Relaxed structures from a DFT study of C on Sb's site at the antiphase boundary on (110) in GaSb (F-43m)

They can include metastable forms, forms that only their symmetry keeps from distorting, and reference structures, such as a clean host or a free molecule. Many lattices were held, and may come from another functional. Learned potentials proposed many of the starting structures, and made any amorphous part.

A periodic cell with the fault and a point defect at one site (1 C, 64 Ga and 63 Sb atoms, charge -1), relaxed in r2SCAN:
128
Lattice="8.673 -6.1327 0 8.673 6.1327 0 0 0 34.7238" pbc="T T T"
Sb 4.343 -1.494 1.129
Sb 8.664 -1.52 1.138
Sb 13.02 -1.52 1.138
Ga 10.842 3.104 1.132
Sb 8.668 4.639 1.129
Ga 6.488 -3.063 1.154
Ga 10.842 -3.041 1.224
Ga 6.523 3.07 1.154
Ga 8.673 -6.089 3.31
Sb 6.468 -4.57 3.346
Ga 4.338 0.044 3.31
Ga 8.702 -0.02 3.337
Ga 12.982 -0.02 3.337
Sb 6.543 1.563 3.346
Sb 10.842 1.556 3.291
Sb 10.842 -4.564 3.424
Ga 10.842 3.169 5.41
Ga 6.469 -2.939 5.491
Sb 8.751 -1.591 5.5
Sb 12.933 -1.591 5.5
Sb 4.287 -1.381 5.531
Ga 6.542 3.194 5.491
Sb 8.724 4.752 5.531
Ga 10.842 -3.35 5.877
Sb 6.645 -4.652 7.51
C 10.842 -4.577 7.547
Sb 6.367 1.481 7.51
Sb 10.842 1.494 7.489
Ga 8.613 -0.039 7.655
Ga 13.072 -0.039 7.655
Ga 0.496 0.306 7.672
Ga 3.842 0.307 7.672
Sb 10.842 -3.266 9.405
Ga 8.715 -1.558 9.543
Ga 12.97 -1.558 9.544
Ga 4.231 -1.327 9.518
Ga 8.781 4.806 9.519
Sb 6.425 -2.927 9.734
Sb 6.586 3.205 9.734
Sb 10.842 3.121 9.809
Ga 2.169 1.486 11.742
Sb 8.699 -0.101 11.819
Sb 12.985 -0.101 11.819
Sb 4.357 -0.018 11.85
Ga 6.557 1.502 11.819
Ga 15.127 1.503 11.819
Sb 8.654 6.115 11.85
Ga 10.842 1.455 11.888
Sb 6.492 -3.114 14.023
Sb 10.842 -3.106 13.952
Ga 8.669 -1.576 14.019
Ga 13.015 -1.576 14.019
Ga 4.348 -1.548 14.026
Sb 6.518 3.018 14.022
Sb 10.842 3.048 14.027
Ga 8.662 4.585 14.026
Sb 4.337 -0.036 16.215
Sb 8.677 -0.046 16.205
Sb 13.007 -0.046 16.205
Ga 2.169 1.505 16.151
Ga 6.511 1.496 16.201
Ga 10.842 1.505 16.195
Ga 15.173 1.495 16.201
Sb 8.674 6.097 16.215
Sb 6.504 -3.109 18.385
Sb 10.842 -3.115 18.36
Ga 4.334 -1.569 18.388
Ga 8.676 -1.572 18.382
Ga 13.007 -1.572 18.382
Sb 6.507 3.024 18.385
Sb 10.842 3.02 18.389
Ga 8.676 4.564 18.388
Sb 4.337 -0.045 20.573
Sb 8.674 -0.049 20.571
Sb 13.01 -0.049 20.571
Ga 2.169 1.497 20.551
Ga 6.507 1.496 20.564
Ga 10.842 1.493 20.568
Ga 15.177 1.496 20.564
Sb 8.673 6.088 20.573
Ga 4.336 -1.602 22.736
Ga 8.673 -1.604 22.734
Ga 13.01 -1.604 22.734
Ga 8.674 4.531 22.736
Sb 6.504 -3.138 22.763
Sb 10.842 -3.139 22.757
Sb 6.506 2.994 22.763
Sb 10.842 2.995 22.764
Sb 8.673 -6.108 24.86
Sb 4.337 0.024 24.86
Sb 8.674 0.022 24.86
Sb 13.009 0.022 24.86
Ga 6.503 -4.548 25.042
Ga 10.841 -4.547 25.043
Ga 6.506 1.585 25.042
Ga 10.841 1.584 25.042
Ga 6.503 -3.137 27.03
Ga 10.841 -3.138 27.036
Ga 6.507 2.996 27.03
Ga 10.841 2.997 27.028
Sb 4.336 -1.574 27.21
Sb 8.672 -1.577 27.21
Sb 13.01 -1.577 27.21
Sb 8.674 4.559 27.21
Ga 8.674 -6.079 29.335
Sb 6.504 -4.546 29.308
Sb 10.842 -4.543 29.321
Ga 4.336 0.054 29.335
Ga 8.674 0.05 29.336
Ga 13.009 0.05 29.336
Sb 6.506 1.587 29.308
Sb 10.842 1.585 29.303
Ga 6.502 -3.042 31.505
Ga 10.842 -3.047 31.532
Sb 4.334 -1.501 31.495
Sb 8.674 -1.505 31.499
Sb 13.009 -1.505 31.499
Ga 6.508 3.091 31.505
Ga 10.842 3.085 31.5
Sb 8.677 4.632 31.495
Ga 8.676 -6.105 33.681
Sb 6.502 -4.572 33.68
Sb 10.842 -4.562 33.73
Ga 4.334 0.028 33.681
Ga 8.673 0.016 33.688
Ga 13.011 0.016 33.688
Sb 6.508 1.56 33.68
Sb 10.842 1.561 33.68

A periodic cell with the fault and a point defect at one site (1 C, 64 Ga and 63 Sb atoms, charge -1), relaxed in r2SCAN:
128
Lattice="8.673 -6.1327 0 8.673 6.1327 0 0 0 34.7238" pbc="T T T"
Ga 6.511 -2.999 1.149
Ga 10.837 -2.999 1.149
Sb 8.674 4.637 1.119
Sb 4.299 -1.487 1.18
Sb 13.049 -1.487 1.18
Ga 6.536 3.063 1.171
Ga 10.813 3.063 1.171
Sb 8.674 -1.465 1.26
Ga 8.674 -6.059 3.266
Ga 4.301 0.128 3.335
Ga 13.048 0.128 3.335
Sb 6.578 1.486 3.336
Sb 10.771 1.485 3.336
Sb 6.567 -4.452 3.356
Sb 10.782 -4.453 3.356
Ga 8.674 -0.254 3.729
Ga 10.376 -2.65 5.385
Ga 6.972 -2.649 5.386
Sb 4.47 -1.48 5.417
C 8.674 -1.465 5.397
Sb 12.879 -1.48 5.417
Ga 6.438 3.146 5.398
Ga 10.911 3.146 5.398
Sb 8.675 4.659 5.422
Ga 8.675 -0.39 7.176
Sb 6.571 -4.51 7.381
Sb 10.778 -4.509 7.381
Sb 6.558 1.415 7.41
Sb 10.791 1.415 7.41
Ga 4.286 0.037 7.587
Ga 13.063 0.037 7.587
Ga 0.002 0 7.654
Ga 8.675 -1.479 9.421
Ga 4.29 -1.453 9.541
Ga 13.058 -1.453 9.541
Ga 8.674 4.654 9.586
Sb 6.531 3.065 9.737
Sb 10.818 3.065 9.737
Sb 6.489 -2.998 9.767
Sb 10.86 -2.999 9.767
Sb 8.674 -0.071 11.749
Sb 4.327 -0.075 11.849
Sb 13.022 -0.075 11.849
Ga 2.179 1.48 11.87
Ga 6.506 1.456 11.859
Ga 10.844 1.456 11.859
Ga 15.17 1.48 11.869
Sb 8.674 6.083 11.854
Sb 6.507 -3.108 14.039
Sb 10.841 -3.108 14.039
Ga 4.333 -1.577 14.035
Ga 8.674 -1.565 13.968
Ga 13.015 -1.577 14.035
Sb 6.509 3.013 14.03
Sb 10.839 3.013 14.03
Ga 8.674 4.562 14.032
Sb 8.674 -0.056 16.185
Sb 4.335 -0.049 16.22
Sb 13.013 -0.049 16.22
Ga 2.166 1.492 16.214
Ga 6.508 1.487 16.208
Ga 10.839 1.487 16.208
Ga 15.182 1.492 16.214
Sb 8.674 6.079 16.225
Sb 6.505 -3.117 18.4
Sb 10.842 -3.117 18.4
Ga 4.335 -1.577 18.398
Ga 8.673 -1.577 18.378
Ga 13.012 -1.577 18.398
Sb 6.506 3.011 18.397
Sb 10.841 3.011 18.397
Ga 8.674 4.552 18.402
Sb 4.335 -0.054 20.586
Sb 8.673 -0.055 20.574
Sb 13.011 -0.054 20.586
Ga 2.168 1.49 20.582
Ga 6.505 1.487 20.58
Ga 10.841 1.487 20.58
Ga 15.179 1.49 20.582
Sb 8.673 6.079 20.587
Ga 8.673 -1.605 22.748
Sb 6.505 -3.141 22.777
Sb 10.841 -3.141 22.777
Ga 4.335 -1.608 22.751
Ga 13.011 -1.608 22.751
Sb 6.505 2.988 22.777
Sb 10.84 2.988 22.777
Ga 8.673 4.525 22.751
Sb 8.673 -6.111 24.873
Sb 4.335 0.02 24.875
Sb 8.673 0.02 24.88
Sb 13.011 0.02 24.875
Ga 6.505 -4.549 25.058
Ga 10.84 -4.549 25.058
Ga 6.504 1.581 25.059
Ga 10.842 1.581 25.059
Ga 6.505 -3.135 27.045
Ga 10.84 -3.135 27.045
Ga 6.504 2.995 27.046
Ga 10.841 2.995 27.046
Sb 4.335 -1.575 27.228
Sb 8.673 -1.574 27.238
Sb 13.01 -1.575 27.228
Sb 8.673 4.556 27.223
Ga 8.673 -6.081 29.348
Sb 6.508 -4.539 29.321
Sb 10.838 -4.539 29.321
Sb 6.506 1.588 29.324
Sb 10.84 1.588 29.324
Ga 4.333 0.058 29.354
Ga 8.673 0.05 29.38
Ga 13.013 0.058 29.354
Ga 6.507 -3.032 31.518
Ga 10.84 -3.032 31.518
Sb 4.334 -1.498 31.512
Sb 13.013 -1.498 31.512
Ga 6.504 3.09 31.522
Ga 10.842 3.09 31.522
Sb 8.673 4.635 31.512
Sb 8.673 -1.489 31.56
Ga 8.674 -6.081 33.687
Sb 6.499 -4.546 33.696
Sb 10.848 -4.546 33.696
Ga 4.318 0.014 33.71
Ga 13.029 0.014 33.71
Sb 6.494 1.558 33.699
Sb 10.853 1.558 33.699
Ga 8.674 0.039 33.774

A periodic cell with the fault and a point defect at one site (1 C, 64 Ga and 63 Sb atoms, charge -1), relaxed in r2SCAN:
128
Lattice="8.673 -6.1327 0 8.673 6.1327 0 0 0 34.7238" pbc="T T T"
Ga 10.842 3.156 1.097
Ga 6.463 -2.93 1.169
Sb 8.745 -1.579 1.158
Sb 12.938 -1.579 1.158
Sb 4.276 -1.371 1.186
Ga 6.547 3.202 1.169
Sb 8.734 4.762 1.186
Ga 10.842 -3.322 1.55
Ga 9.142 -5.723 3.236
Sb 6.63 -4.562 3.241
C 10.841 -4.526 3.235
Ga 8.611 0.054 3.237
Ga 13.072 0.054 3.237
Ga 3.868 0.409 3.236
Sb 6.38 1.571 3.241
Sb 10.842 1.578 3.237
Ga 10.841 -3.302 4.906
Ga 6.466 -2.9 5.289
Sb 8.752 -1.564 5.325
Sb 12.931 -1.564 5.325
Sb 4.273 -1.351 5.295
Ga 6.545 3.233 5.289
Sb 8.737 4.782 5.295
Ga 10.841 3.175 5.361
Sb 2.169 1.491 7.331
Sb 6.538 1.515 7.382
Sb 10.842 1.495 7.442
Sb 15.145 1.515 7.382
Ga 8.695 -0.094 7.58
Ga 12.989 -0.094 7.58
Ga 4.341 -0.035 7.601
Ga 8.669 6.097 7.601
Ga 4.353 -1.466 9.578
Ga 8.662 -1.495 9.571
Ga 13.021 -1.495 9.571
Ga 8.657 4.666 9.578
Sb 10.842 -3.043 9.698
Sb 6.493 -3.06 9.761
Sb 6.518 3.073 9.761
Sb 10.842 3.116 9.77
Ga 2.169 1.465 11.837
Sb 4.337 -0.071 11.864
Sb 8.677 -0.08 11.853
Sb 13.007 -0.08 11.853
Ga 6.51 1.454 11.883
Ga 10.842 1.466 11.873
Ga 15.174 1.454 11.883
Sb 8.674 6.061 11.864
Sb 6.504 -3.119 14.048
Sb 10.842 -3.125 14.027
Ga 8.677 -1.581 14.044
Ga 13.008 -1.581 14.044
Sb 6.508 3.014 14.048
Ga 4.334 -1.579 14.05
Sb 10.842 3.008 14.052
Ga 8.677 4.554 14.05
Sb 4.338 -0.055 16.236
Sb 8.674 -0.058 16.233
Sb 13.011 -0.058 16.233
Ga 2.169 1.485 16.217
Ga 6.507 1.485 16.227
Ga 10.842 1.482 16.232
Ga 15.178 1.485 16.227
Sb 8.674 6.078 16.236
Sb 6.505 -3.123 18.414
Sb 10.842 -3.124 18.409
Ga 4.337 -1.581 18.416
Ga 8.674 -1.583 18.415
Ga 13.011 -1.583 18.415
Sb 6.507 3.01 18.414
Sb 10.842 3.01 18.415
Ga 8.675 4.552 18.416
Sb 4.338 -0.054 20.601
Sb 8.675 -0.057 20.6
Sb 13.01 -0.057 20.6
Ga 2.17 1.488 20.6
Ga 6.507 1.486 20.598
Ga 10.843 1.486 20.598
Ga 15.178 1.486 20.598
Sb 8.675 6.079 20.601
Sb 6.505 -3.143 22.792
Sb 10.843 -3.144 22.801
Ga 4.337 -1.607 22.767
Ga 8.674 -1.609 22.768
Ga 13.011 -1.609 22.768
Sb 6.507 2.99 22.792
Sb 10.842 2.99 22.791
Ga 8.675 4.526 22.767
Sb 8.674 -6.11 24.888
Sb 4.337 0.023 24.888
Sb 8.674 0.02 24.889
Sb 13.01 0.02 24.889
Ga 10.842 -4.55 25.091
Ga 6.505 -4.549 25.074
Ga 6.507 1.584 25.075
Ga 10.842 1.582 25.071
Ga 6.503 -3.132 27.06
Ga 10.842 -3.141 27.089
Ga 6.509 3.001 27.06
Ga 10.842 2.996 27.056
Sb 4.334 -1.571 27.238
Sb 8.674 -1.576 27.241
Sb 13.01 -1.576 27.241
Sb 8.677 4.562 27.239
Sb 6.502 -4.54 29.333
Sb 6.509 1.592 29.333
Sb 10.842 1.593 29.334
Ga 8.675 -6.068 29.362
Sb 10.842 -4.531 29.382
Ga 4.336 0.065 29.362
Ga 8.673 0.054 29.368
Ga 13.01 0.054 29.368
Ga 6.487 -3.049 31.54
Sb 4.343 -1.478 31.522
Sb 8.662 -1.506 31.526
Sb 13.021 -1.505 31.526
Ga 6.524 3.084 31.54
Ga 10.842 3.119 31.52
Sb 8.668 4.655 31.521
Ga 10.842 -3.024 31.605
Ga 8.675 -6.062 33.699
Sb 6.466 -4.546 33.737
Ga 8.702 0.002 33.722
Ga 12.981 0.002 33.722
Ga 4.335 0.071 33.699
Sb 6.545 1.587 33.737
Sb 10.842 1.576 33.679
Sb 10.841 -4.533 33.813

A periodic cell with the fault and a point defect at one site (1 C, 64 Ga and 63 Sb atoms, charge -1), relaxed in r2SCAN:
128
Lattice="8.673 -6.1327 0 8.673 6.1327 0 0 0 34.7238" pbc="T T T"
Ga 6.972 -2.655 1.07
Ga 10.375 -2.656 1.07
Sb 4.464 -1.488 1.068
C 8.673 -1.46 1.068
Sb 12.883 -1.489 1.068
Ga 6.44 3.128 1.072
Ga 10.907 3.128 1.072
Sb 8.674 4.649 1.068
Ga 8.673 -0.258 2.754
Sb 6.566 -4.437 3.121
Sb 10.781 -4.437 3.122
Ga 4.296 0.137 3.14
Ga 13.051 0.138 3.14
Sb 6.577 1.489 3.149
Sb 10.77 1.489 3.149
Ga 8.673 -6.043 3.21
Sb 8.674 -1.445 5.225
Ga 6.506 -2.968 5.316
Ga 10.841 -2.968 5.316
Sb 4.295 -1.459 5.305
Sb 13.052 -1.459 5.304
Ga 6.536 3.094 5.291
Ga 10.811 3.094 5.291
Sb 8.674 4.662 5.362
Sb 2.176 1.511 7.429
Sb 6.495 1.481 7.425
Sb 10.853 1.481 7.425
Sb 15.172 1.511 7.429
Ga 8.674 -0.065 7.53
Ga 4.318 -0.082 7.595
Ga 13.029 -0.083 7.595
Ga 8.674 6.09 7.618
Ga 8.674 -1.485 9.534
Ga 4.334 -1.486 9.588
Ga 13.014 -1.486 9.588
Ga 8.674 4.652 9.589
Sb 6.506 -3.039 9.782
Sb 10.842 -3.039 9.782
Sb 6.507 3.084 9.773
Sb 10.841 3.083 9.773
Sb 8.674 -0.083 11.839
Sb 4.336 -0.076 11.87
Sb 13.012 -0.076 11.87
Ga 2.167 1.458 11.896
Ga 6.509 1.455 11.891
Ga 10.839 1.455 11.891
Ga 15.18 1.458 11.896
Sb 8.674 6.053 11.877
Ga 8.674 -1.58 14.043
Sb 6.506 -3.122 14.063
Sb 10.842 -3.122 14.063
Ga 4.336 -1.582 14.06
Ga 13.012 -1.582 14.06
Sb 6.506 3.007 14.062
Sb 10.841 3.007 14.062
Ga 8.674 4.549 14.066
Sb 4.336 -0.059 16.248
Sb 8.674 -0.06 16.24
Sb 13.012 -0.059 16.248
Ga 2.168 1.484 16.244
Ga 6.506 1.481 16.243
Ga 10.842 1.481 16.243
Ga 15.179 1.484 16.244
Sb 8.674 6.074 16.25
Sb 6.505 -3.124 18.428
Sb 10.842 -3.124 18.428
Ga 4.336 -1.584 18.43
Ga 8.674 -1.582 18.429
Ga 13.012 -1.584 18.43
Sb 6.506 3.006 18.428
Sb 10.841 3.006 18.428
Ga 8.674 4.548 18.432
Sb 4.336 -0.057 20.614
Sb 8.674 -0.058 20.619
Sb 13.011 -0.057 20.614
Ga 2.168 1.486 20.613
Ga 6.505 1.484 20.614
Ga 10.842 1.484 20.614
Ga 15.179 1.486 20.613
Sb 8.673 6.076 20.613
Sb 6.505 -3.142 22.805
Sb 10.842 -3.142 22.804
Ga 4.335 -1.607 22.785
Ga 8.673 -1.607 22.795
Ga 13.012 -1.607 22.785
Sb 6.506 2.987 22.807
Sb 10.841 2.987 22.807
Ga 8.673 4.523 22.78
Sb 8.673 -6.113 24.898
Sb 4.334 0.026 24.903
Sb 8.673 0.016 24.928
Sb 13.013 0.026 24.903
Ga 6.509 -4.545 25.087
Ga 10.838 -4.545 25.087
Ga 6.507 1.582 25.092
Ga 10.84 1.582 25.092
Ga 6.509 -3.126 27.07
Ga 10.838 -3.125 27.07
Ga 6.505 2.997 27.076
Ga 10.841 2.997 27.077
Sb 4.335 -1.574 27.251
Sb 8.673 -1.567 27.299
Sb 13.012 -1.574 27.251
Sb 8.673 4.564 27.254
Sb 6.498 -4.519 29.345
Sb 10.848 -4.52 29.344
Sb 6.494 1.583 29.349
Sb 10.853 1.583 29.349
Ga 8.673 -6.049 29.366
Ga 4.318 0.046 29.387
Ga 13.028 0.046 29.387
Ga 8.673 0.071 29.454
Ga 6.508 -2.993 31.533
Ga 10.839 -2.994 31.533
Sb 8.673 4.644 31.507
Sb 4.297 -1.479 31.566
Sb 8.674 -1.463 31.646
Sb 13.05 -1.479 31.566
Ga 6.535 3.068 31.555
Ga 10.812 3.068 31.555
Ga 8.674 -6.042 33.65
Sb 6.567 -4.435 33.744
Sb 10.78 -4.435 33.744
Ga 4.296 0.14 33.721
Ga 13.05 0.14 33.721
Sb 6.577 1.492 33.718
Sb 10.77 1.492 33.718
Ga 8.674 -0.252 34.112
